Relaxed crystal structures

LaCuO3 (Im-3), relaxed in r2SCAN:
{"group": "Im-3", "cell": {"a": 7.697}, "sites": [["La", "2a", 0, 0, 0], ["La", "6b", 0, 0.5, 0.5], ["Cu", "8c", 0.25, 0.25, 0.25], ["O", "24g", 0, 0.2334, 0.2652]]}

BaLa3Cu4O12 (Im-3), relaxed in r2SCAN:
{"group": "Im-3", "cell": {"a": 7.73}, "sites": [["Ba", "2a", 0, 0, 0], ["La", "6b", 0, 0.5, 0.5], ["Cu", "8c", 0.25, 0.25, 0.25], ["O", "24g", 0, 0.2462, 0.2684]]}

Nd3AcCu4O12 (Im-3), relaxed in r2SCAN:
{"group": "Im-3", "cell": {"a": 7.69}, "sites": [["Ac", "2a", 0, 0, 0], ["Nd", "6b", 0, 0.5, 0.5], ["Cu", "8c", 0.25, 0.25, 0.25], ["O", "24g", 0, 0.2291, 0.2754]]}

NdCu3Ni4O12 (R-3), relaxed in r2SCAN:
{"group": "R-3", "cell": {"a": 10.188, "c": 6.32}, "sites": [["Nd", "3a", 0, 0, 0], ["Ni", "3b", 0, 0, 0.5], ["Cu", "9d", 0.5, 0, 0.5], ["Ni", "9e", 0.5, 0, 0], ["O", "18f", 0.153, 0.1457, 0.3241], ["O", "18f", 0.0475, 0.2727, 0.0906]]}

NdCu3Ni4O12 (Immm), relaxed in r2SCAN:
{"group": "Immm", "cell": {"a": 6.874, "b": 9.656, "c": 6.033}, "sites": [["Nd", "2a", 0, 0, 0], ["Cu", "2b", 0, 0.5, 0.5], ["Cu", "2c", 0.5, 0.5, 0], ["Cu", "2d", 0.5, 0, 0.5], ["Ni", "8k", 0.25, 0.25, 0.25], ["O", "8l", 0, 0.1659, 0.2791], ["O", "8n", 0.3037, 0.1299, 0], ["O", "8n", 0.1909, 0.3693, 0]]}
